Relaxed surfaces of PbSi3 (P-4m2)

Miller indices refer to the conventional cell with roughly a = 4.1 Å, c = 5.9 Å. A slab's termination, or an adsorbate's site, needn't be the most stable one. Unless it was free, the lattice is the bulk crystal's, which may come from another functional.

A (001) slab (6 Pb and 18 Si atoms), relaxed in r2SCAN with the first 8 atoms held:
24
Lattice="5.7579 0 0 0 5.7579 0 0 0 30.3932" pbc="T T F"
Pb 0 0 13.087
Pb 2.879 2.879 13.087
Si 1.439 1.439 14.743
Si 4.318 4.318 14.743
Si 2.879 0 16.025
Si 0 2.879 16.025
Si 4.318 1.439 17.307
Si 1.439 4.318 17.307
Pb 0.109 5.648 6.844
Pb 2.232 3.526 7.655
Si 1.346 1.32 8.84
Si 4.438 4.412 8.84
Si 2.901 0.022 10.141
Si 5.736 2.857 10.141
Si 4.316 1.442 11.446
Si 1.44 4.318 11.411
Pb 5.756 0.001 18.929
Pb 2.878 2.88 19.037
Si 1.372 1.383 20.704
Si 4.374 4.385 20.704
Si 2.892 0.03 22.007
Si 5.728 2.866 22.007
Si 2.092 3.666 22.757
Si 3.705 2.053 23.016

A (101) slab (5 Pb and 15 Si atoms), relaxed in r2SCAN with the first 7 atoms held:
20
Lattice="4.0715 0 0 0 7.1492 0 0 0 28.7502" pbc="T T F"
Si 2.036 6.192 11.5
Pb 0 2.512 13.903
Si 2.036 6.086 13.903
Si 0 7.14 14.633
Si 2.036 3.873 14.847
Pb 0 0.193 17.25
Si 2.036 3.768 17.25
Pb 0 0.314 6.617
Si 0 4.887 7.731
Si 2.036 3.643 7.868
Si 2.036 1.332 8.225
Pb 0 4.818 10.488
Si 2.036 1.224 10.579
Si 0 2.286 11.275
Si 2.036 1.621 18.128
Si 0 4.692 18.137
Si 0 3.688 20.338
Si 2.036 2.336 20.374
Pb 0 6.268 21.094
Si 2.036 0.548 21.942

A (111) slab (12 Pb and 36 Si atoms), relaxed in r2SCAN:
48
Lattice="5.7579 0 0 0 13.0877 0 0 0 29.9322" pbc="T T F"
Pb 3.722 3.514 7.817
Pb 0.185 10.078 7.774
Si 5.558 1.356 8.224
Si 4.781 12.32 8.805
Si 4.303 8.162 8.925
Si 1.922 1.792 8.966
Si 2.52 6.589 9.341
Si 0.025 6.595 9.928
Si 2.794 12.948 10.006
Si 4.024 4.985 10.331
Si 0.859 11.536 10.299
Pb 2.748 9.433 10.843
Pb 5.626 2.71 10.88
Si 1.482 7.15 11.687
Si 4.186 0.592 11.769
Si 2.781 5.284 12.421
Si 5.589 11.891 12.432
Si 1.249 3.603 13.103
Si 4.11 10.166 13.096
Pb 5.601 8.023 13.634
Pb 2.697 1.503 13.715
Si 1.3 12.408 14.219
Si 4.17 5.865 14.254
Si 5.605 4.117 14.962
Si 2.726 10.659 14.97
Si 4.179 2.368 15.713
Si 1.291 8.911 15.678
Pb 5.576 0.185 16.217
Pb 2.722 6.754 16.299
Si 1.231 4.61 16.836
Si 4.128 11.173 16.83
Si 2.71 2.885 17.501
Si 5.66 9.492 17.511
Si 1.308 1.096 18.163
Si 4.361 7.626 18.246
Pb 5.627 5.344 19.089
Pb 2.747 12.067 19.053
Si 3.738 3.241 19.633
Si 1.145 9.791 19.601
Si 5.673 1.828 19.926
Si 2.904 8.182 20.004
Si 5.399 8.187 20.591
Si 1.424 6.614 21.007
Si 4.801 12.984 20.966
Si 1.903 2.457 21.127
Si 2.679 0.332 21.708
Pb 0.843 11.262 22.116
Pb 3.064 4.698 22.159

A (110) slab (10 Pb and 30 Si atoms), relaxed in r2SCAN:
40
Lattice="5.7579 0 0 0 11.7531 0 0 0 28.8148" pbc="T T F"
Si 2.197 1.952 8.21
Si 3.561 3.925 8.21
Pb 2.299 6.422 8.325
Pb 3.459 11.208 8.325
Si 0 8.815 8.662
Si 0 2.938 8.942
Si 4.194 7.616 9.984
Si 1.564 10.013 9.984
Si 4.078 1.667 10.073
Si 1.68 4.21 10.073
Pb 5.732 5.938 11.408
Pb 0.026 11.691 11.408
Si 2.879 8.815 11.59
Si 2.879 2.938 11.703
Si 1.372 1.648 12.983
Si 4.386 4.228 12.983
Si 1.417 7.545 12.953
Si 4.341 10.084 12.953
Pb 2.88 0 14.407
Si 0 2.938 14.431
Pb 2.878 5.877 14.407
Si 0 8.815 14.384
Si 4.386 7.525 15.832
Si 1.372 10.105 15.832
Si 4.341 1.669 15.861
Si 1.417 4.208 15.861
Si 2.879 8.815 17.112
Si 2.879 2.938 17.224
Pb 0.026 0.062 17.407
Pb 5.732 5.815 17.407
Si 1.68 7.543 18.741
Si 4.078 10.086 18.741
Si 1.564 1.74 18.83
Si 4.194 4.137 18.83
Si 0 8.815 19.873
Si 0 2.938 20.152
Pb 3.459 0.545 20.489
Pb 2.299 5.331 20.489
Si 3.561 7.828 20.605
Si 2.197 9.801 20.605

A (103) slab (14 Pb and 42 Si atoms), relaxed in r2SCAN with the first 24 atoms held:
56
Lattice="8.1429 0 0 0 13.5545 0 0 0 26.4386" pbc="T T F"
Si 2.036 6.935 10.74
Si 6.107 6.935 10.74
Pb 0 2.548 11.013
Pb 4.071 2.548 11.013
Si 2.036 9.325 11.013
Si 6.107 9.325 11.013
Si 0 9.881 12.168
Si 4.071 9.881 12.168
Si 2.036 3.266 12.506
Si 6.107 3.266 12.506
Si 2.036 5.656 12.778
Si 6.107 5.656 12.778
Pb 0 12.433 12.778
Pb 4.071 12.433 12.778
Si 0 6.212 13.933
Si 4.071 6.212 13.933
Si 2.036 13.152 14.271
Si 6.107 13.152 14.271
Si 2.036 1.987 14.543
Si 6.107 1.987 14.543
Pb 0 8.764 14.543
Pb 4.071 8.764 14.543
Si 0 2.543 15.698
Si 4.071 2.543 15.698
Pb 0.003 9.303 7.225
Pb 4.071 9.253 7.261
Si 1.174 0.771 7.842
Si 6.967 0.778 7.886
Si 1.941 2.925 7.874
Si 6.193 2.936 7.891
Si 4.064 3.786 8.59
Si 0 4.02 8.609
Si 2.039 10.32 8.879
Si 6.121 10.318 8.878
Pb 4.07 6.563 8.96
Pb 0.001 6.706 8.976
Si 2.039 12.667 9.257
Si 6.074 12.661 9.262
Si 4.053 13.495 10.318
Si 8.13 13.516 10.257
Si 2.117 9.631 16.012
Si 6.162 9.618 15.993
Si 5.965 11.93 16.268
Si 1.816 11.952 16.268
Pb 8.008 5.231 16.445
Pb 3.929 5.246 16.456
Si 3.903 11.972 17.535
Si 7.938 12.141 17.598
Pb 3.143 1.025 17.837
Si 1.586 8.493 18.028
Si 5.7 8.491 18.034
Si 1.836 6.071 18.168
Si 5.935 6.064 18.167
Si 7.693 9.798 18.247
Pb 0.065 1.362 18.322
Si 3.619 9.707 18.272

A (112) slab (7 Pb and 21 Si atoms), relaxed in r2SCAN with the first 12 atoms held:
28
Lattice="5.7579 0 0 0 8.2272 0 0 0 28.6836" pbc="T T F"
Si 0 0.084 11.323
Pb 0 4.197 11.323
Si 4.318 6.388 11.454
Si 1.439 8.219 13.248
Pb 2.879 2.183 13.379
Si 2.879 6.296 13.379
Si 1.439 4.373 13.51
Si 4.318 6.204 15.304
Pb 0 0.168 15.436
Si 0 4.281 15.436
Si 4.318 2.358 15.567
Si 1.439 4.19 17.361
Pb 5.48 7.126 7.122
Si 5.604 3.869 7.882
Si 5.001 1.615 7.98
Pb 3.11 6.34 9.002
Si 1.782 3.954 9.126
Si 1.097 0.344 9.241
Si 2.992 1.893 9.325
Si 4.342 1.956 11.252
Si 1.631 0.366 17.464
Si 2.951 2.338 17.452
Pb 3.041 6.32 17.584
Si 0.258 0.387 19.366
Si 4.256 2.099 19.478
Si 4.474 6.842 19.863
Si 2.74 0.322 20.035
Pb 0.127 4.322 20.01

A (111) slab (6 Pb and 18 Si atoms), relaxed in r2SCAN with the first 10 atoms held:
24
Lattice="5.7579 0 0 2.879 6.5439 0 0 0 29.2035" pbc="T T F"
Si 4.318 0.623 11.652
Si 2.879 5.383 12.381
Si 7.197 3.598 13.11
Pb 2.879 1.477 13.673
Si 4.318 5.901 14.237
Si 5.758 4.116 14.966
Si 4.318 2.332 15.695
Pb 5.758 0.211 16.259
Si 7.197 4.634 16.823
Si 2.879 2.85 17.551
Pb 3.829 3.454 7.788
Si 5.68 1.196 8.133
Si 7.866 5.665 8.822
Si 1.998 1.761 8.933
Si 5.849 6.398 9.93
Si 3.994 4.956 10.306
Pb 5.795 2.745 10.851
Si 1.496 1.058 18.2
Pb 5.836 5.536 19.017
Si 4.181 3.289 19.56
Si 6.02 1.758 20.047
Si 4.298 0.363 21.018
Si 2.567 2.235 21.183
Pb 3.206 4.802 22.022
